Relaxed structures: AlN

Hydrostatic pressure was applied to AlN. The atoms and the lattice relaxed at each pressure.

AlN (F-43m), at 1.5 GPa, relaxed in r2SCAN (VASP):
{"group": "F-43m", "cell": {"a": 4.357}, "sites": [["Al", "4a", 0, 0, 0], ["N", "4c", 0.25, 0.25, 0.25]]}

AlN (F-43m), at 1.5 GPa, relaxed in PBEsol (VASP):
{"group": "F-43m", "cell": {"a": 4.367}, "sites": [["Al", "4a", 0, 0, 0], ["N", "4c", 0.25, 0.25, 0.25]]}

AlN (F-43m), at 1.5 GPa, relaxed in LDA (Quantum ESPRESSO):
{"group": "F-43m", "cell": {"a": 4.338}, "sites": [["Al", "4a", 0, 0, 0], ["N", "4c", 0.25, 0.25, 0.25]]}

AlN (F-43m), at 3 GPa, relaxed in r2SCAN (VASP):
{"group": "F-43m", "cell": {"a": 4.347}, "sites": [["Al", "4a", 0, 0, 0], ["N", "4c", 0.25, 0.25, 0.25]]}

AlN (F-43m), at 3 GPa, relaxed in LDA (Quantum ESPRESSO):
{"group": "F-43m", "cell": {"a": 4.328}, "sites": [["Al", "4a", 0, 0, 0], ["N", "4c", 0.25, 0.25, 0.25]]}

AlN (F-43m), at 6 GPa, relaxed in r2SCAN (VASP):
{"group": "F-43m", "cell": {"a": 4.328}, "sites": [["Al", "4a", 0, 0, 0], ["N", "4c", 0.25, 0.25, 0.25]]}

AlN (F-43m), at 6 GPa, relaxed in LDA (Quantum ESPRESSO):
{"group": "F-43m", "cell": {"a": 4.31}, "sites": [["Al", "4a", 0, 0, 0], ["N", "4c", 0.25, 0.25, 0.25]]}
